Relaxed structures: P-31c Ti3O(10-10) on Fm-3m TaN(100)

2 cells of Ti3O(10-10) on 10 of TaN(100), with [1-210] along [01-2]; the film is strained by +3.7% and −4.3% in the plane and +0.7% along its normal. The learned potential PET-MAD placed the film on the substrate, for up to three pairs of terminations. DFT then relaxed up to 6 Å on each side of the interface, with the rest of the substrate held and the rest of the film rigid, and the same atoms of each slab alone.

The interface (60 N, 24 O, 60 Ta and 72 Ti atoms), relaxed in r2SCAN+rVV10:
216
Lattice="3.1032 9.3095 0 -9.3095 3.1032 0 0 0 38.4" pbc="T T F"
N -6.484 3.003 6.598
N -3.381 3.003 6.598
N -0.277 3.003 6.598
N -6.484 6.106 6.598
N -3.381 6.106 6.598
N -0.277 6.106 6.598
N -6.484 9.209 6.598
N -3.381 9.209 6.598
N -0.277 9.209 6.598
N 2.826 9.209 6.598
Ta -1.831 1.448 6.959
Ta -8.037 4.551 6.959
Ta -4.934 4.551 6.959
Ta -1.831 4.551 6.959
Ta 1.272 4.551 6.959
Ta -4.934 7.654 6.959
Ta -1.831 7.654 6.959
Ta 1.272 7.654 6.959
Ta -4.934 10.757 6.959
Ta -1.831 10.757 6.959
Ta -6.444 3.025 8.884
Ta -3.341 3.025 8.884
Ta -0.238 3.025 8.884
Ta -6.444 6.128 8.884
Ta -3.341 6.128 8.884
Ta -0.238 6.128 8.884
Ta -6.444 9.231 8.884
Ta -3.341 9.231 8.884
Ta -0.238 9.231 8.884
Ta 2.865 9.231 8.884
N -1.789 1.476 9.135
N -7.995 4.58 9.135
N -4.892 4.58 9.135
N -1.789 4.58 9.135
N 1.314 4.58 9.135
N -4.892 7.683 9.135
N -1.789 7.683 9.135
N 1.314 7.683 9.135
N -4.892 10.786 9.135
N -1.789 10.786 9.135
N -6.507 3.011 11.139
N -3.404 3.011 11.139
N -0.301 3.011 11.139
N -6.507 6.114 11.139
N -3.404 6.114 11.139
N -0.301 6.114 11.139
N -6.507 9.217 11.139
N -3.404 9.217 11.139
N -0.301 9.217 11.139
N 2.802 9.217 11.139
Ta -1.844 1.462 11.35
Ta -8.05 4.565 11.35
Ta -4.947 4.565 11.35
Ta -1.844 4.565 11.35
Ta 1.259 4.565 11.35
Ta -4.947 7.668 11.35
Ta -1.844 7.668 11.35
Ta 1.259 7.668 11.35
Ta -4.947 10.771 11.35
Ta -1.844 10.771 11.35
Ta -3.186 6.162 13.334
Ta -0.355 6.21 13.344
Ta -0.084 9.204 13.342
Ta 2.756 9.26 13.345
Ta -3.421 3.037 13.384
Ta -0.095 3.005 13.361
Ta -6.27 3.068 13.386
N 1.324 4.753 13.422
Ta -6.562 6.112 13.379
Ta -3.496 9.191 13.382
Ta -6.262 9.27 13.365
N -1.789 10.62 13.39
N -4.84 10.956 13.535
N -1.779 1.578 13.641
N -7.969 4.42 13.574
N -1.743 4.497 13.562
N -4.831 4.753 13.563
N -4.906 7.532 13.584
N 1.376 7.578 13.588
N -1.783 7.827 13.625
Ta -4.854 1.624 15.472
N -0.317 3.063 15.54
Ta 1.347 4.438 15.498
N -3.184 9.257 15.524
N -6.324 6.143 15.614
N -0.17 6.079 15.556
N -3.358 6.152 15.631
N 2.896 9.219 15.615
N -6.524 9.256 15.592
N -0.244 9.326 15.57
N -6.504 3.039 15.678
N -3.261 3.081 15.652
Ta -4.915 4.514 15.739
Ta -4.864 10.699 15.704
Ta -8.008 4.65 15.756
Ta -1.797 4.653 15.79
Ta 1.255 7.741 15.79
Ta -4.843 7.771 15.774
Ta -1.761 1.476 15.904
Ta -1.732 7.666 15.851
N 1.309 4.67 17.577
N -1.79 10.78 17.556
Ta -3.484 9.288 17.716
Ta -0.136 3.066 17.763
N -4.742 4.556 17.81
Ta -6.578 6.103 17.825
Ta -0.232 6.217 17.784
Ta -6.291 9.084 17.834
N -4.864 10.886 17.843
Ta -3.229 2.832 17.926
N -7.937 4.465 17.883
N -1.724 4.555 17.904
Ta -3.199 6.211 17.899
N 1.446 7.57 17.881
Ta -0.297 9.162 17.854
Ta 2.855 9.241 17.877
N -4.875 7.505 17.952
N -1.867 7.844 18.14
N -1.747 1.384 18.195
Ta -6.251 3 18.152
Ti -4.444 4.39 19.823
Ti -8.325 4.967 19.828
Ti -1.458 4.885 19.888
O 0.161 6.1 19.946
Ti -5.337 7.029 19.916
Ti 1.716 7.401 19.861
Ti -4.527 10.888 19.924
Ti -2.41 8.54 20.06
Ti 0.845 9.995 20.098
O -0.617 1.733 20.978
Ti 1.352 4.702 20.95
Ti -4.746 1.785 21.276
O -5.027 5.486 21.432
Ti -0.571 7.397 21.405
O -3.375 9.93 21.397
Ti -2.19 2.885 21.488
Ti -6.606 4.125 21.459
O 1.181 8.513 21.524
Ti -6.192 12.343 21.548
O -0.465 4.085 21.558
Ti -3.236 6.456 21.554
Ti -5.268 8.923 21.579
Ti 0.402 2.541 22.774
Ti -4.098 4.146 22.841
Ti -6.103 6.587 22.797
O -5.781 2.95 22.912
Ti 2.035 7.131 22.94
Ti -2.486 8.781 22.915
Ti -1.347 5.093 23
O -4.263 7.657 22.996
Ti 0.21 9.696 22.951
Ti -4.383 11.125 22.983
Ti -4.833 1.825 24.39
O -0.359 3.789 24.382
Ti -6.777 4.249 24.371
Ti 1.39 4.883 24.438
Ti -3.343 6.455 24.446
O 1.178 8.44 24.4
Ti -5.211 8.864 24.431
Ti -0.156 0.202 24.481
Ti -2.135 2.714 24.477
Ti -0.601 7.358 24.489
O -1.147 1.468 25.919
Ti 0.601 2.585 25.875
O -5.802 3.02 25.907
Ti -4.051 4.137 25.942
Ti -1.345 5.008 25.878
O 0.404 6.122 25.919
Ti 2.152 7.24 25.875
O -4.25 7.675 25.907
Ti -2.499 8.791 25.942
Ti 0.207 9.663 25.878
Ti -6.002 6.56 25.951
Ti -4.45 11.215 25.951
Ti -0.185 0.263 27.387
Ti -4.807 1.798 27.353
Ti -2.106 2.675 27.386
Ti -6.796 4.244 27.352
Ti 1.366 4.917 27.387
O -5.024 5.347 27.399
Ti -3.255 6.453 27.353
Ti -0.554 7.33 27.386
Ti -5.245 8.899 27.352
O -3.473 10.001 27.399
O -1.146 1.47 28.84
O 0.405 6.124 28.84
Ti 0.599 2.589 28.895
Ti -4.102 4.127 28.857
Ti -1.34 5.006 28.902
Ti -5.949 6.564 28.86
Ti 2.15 7.244 28.895
Ti -2.551 8.781 28.857
Ti 0.211 9.66 28.902
Ti -4.397 11.219 28.86
Ti -0.172 0.242 30.306
Ti -2.126 2.696 30.304
Ti 1.38 4.897 30.306
Ti -0.574 7.35 30.304
Ti -4.808 1.741 30.441
O -0.37 3.793 30.43
Ti -6.799 4.292 30.435
O -5.029 5.347 30.369
Ti -3.256 6.396 30.441
O 1.182 8.448 30.43
Ti -5.248 8.947 30.435
O -3.478 10.001 30.369
Ti -4.174 4.059 31.734
Ti -5.894 6.638 31.731
Ti -2.623 8.714 31.734
Ti -4.343 11.293 31.731
Ti 0.433 2.458 31.762
O -5.808 3.016 31.756
Ti -1.18 5.132 31.761
Ti 1.985 7.113 31.762
O -4.257 7.671 31.756
Ti 0.372 9.787 31.761

The strained slab of P-31c Ti3O(10-10) alone (24 O and 72 Ti atoms), relaxed in r2SCAN+rVV10:
96
Lattice="3.1032 9.3095 0 -9.3095 3.1032 0 0 0 25.6" pbc="T T F"
O -1.267 1.472 6.899
Ti -4.344 3.939 6.935
O 0.284 6.126 6.899
Ti -5.949 6.762 6.936
Ti -2.792 8.593 6.935
Ti -4.398 11.417 6.936
Ti 0.448 2.397 6.975
Ti -1.431 5.2 6.976
Ti 1.999 7.052 6.975
Ti 0.121 9.854 6.976
Ti -0.276 0.193 8.242
Ti -2.259 2.75 8.242
O -0.492 3.798 8.247
Ti 1.276 4.848 8.242
O -5.147 5.35 8.225
Ti -0.708 7.405 8.242
O 1.06 8.453 8.247
O -3.596 10.005 8.225
Ti -4.984 1.831 8.411
Ti -6.861 4.215 8.412
Ti -3.432 6.485 8.411
Ti -5.31 8.87 8.412
Ti 0.415 2.581 9.828
Ti -4.182 4.15 9.78
Ti -1.397 5.018 9.829
Ti -6.11 6.55 9.782
Ti 1.966 7.236 9.828
Ti -2.631 8.805 9.78
Ti 0.154 9.672 9.829
Ti -4.558 11.205 9.782
O -5.922 3.023 9.892
O -4.37 7.678 9.892
Ti -0.261 0.244 11.34
Ti -4.961 1.804 11.306
Ti -2.271 2.701 11.341
O -0.491 3.8 11.3
Ti -6.881 4.243 11.307
Ti 1.291 4.898 11.34
Ti -3.41 6.459 11.306
Ti -0.72 7.356 11.341
O 1.061 8.455 11.3
Ti -5.329 8.898 11.307
O -1.266 1.472 12.809
Ti 0.482 2.589 12.765
O -5.92 3.024 12.797
Ti -4.169 4.14 12.832
Ti -1.464 5.012 12.768
O 0.286 6.126 12.809
Ti -6.121 6.564 12.841
Ti 2.034 7.244 12.765
O -4.369 7.679 12.797
Ti -2.618 8.795 12.832
Ti 0.088 9.667 12.768
Ti -4.569 11.219 12.841
Ti -4.925 1.802 14.244
Ti -6.915 4.248 14.243
Ti -3.374 6.457 14.244
Ti -5.363 8.903 14.243
Ti -0.304 0.267 14.277
Ti -2.224 2.679 14.277
Ti 1.248 4.921 14.277
O -5.143 5.351 14.29
Ti -0.673 7.334 14.277
O -3.591 10.005 14.29
O -1.265 1.474 15.731
Ti -4.221 4.13 15.747
O 0.287 6.128 15.731
Ti -2.67 8.785 15.747
Ti 0.48 2.593 15.786
Ti -1.459 5.01 15.792
Ti -6.067 6.568 15.751
Ti 2.032 7.248 15.786
Ti 0.093 9.664 15.792
Ti -4.516 11.223 15.751
Ti -0.291 0.246 17.196
Ti -2.244 2.7 17.194
Ti 1.261 4.901 17.196
Ti -0.693 7.354 17.194
Ti -4.927 1.745 17.332
O -0.488 3.797 17.32
Ti -6.918 4.296 17.325
O -5.148 5.351 17.259
Ti -3.375 6.4 17.332
O 1.063 8.452 17.32
Ti -5.366 8.951 17.325
O -3.597 10.005 17.259
O -5.927 3.02 18.646
Ti -4.293 4.063 18.624
Ti -6.013 6.642 18.621
O -4.375 7.675 18.646
Ti -2.741 8.718 18.624
Ti -4.461 11.297 18.621
Ti 0.315 2.462 18.652
Ti -1.298 5.136 18.651
Ti 1.866 7.117 18.652
Ti 0.253 9.791 18.651
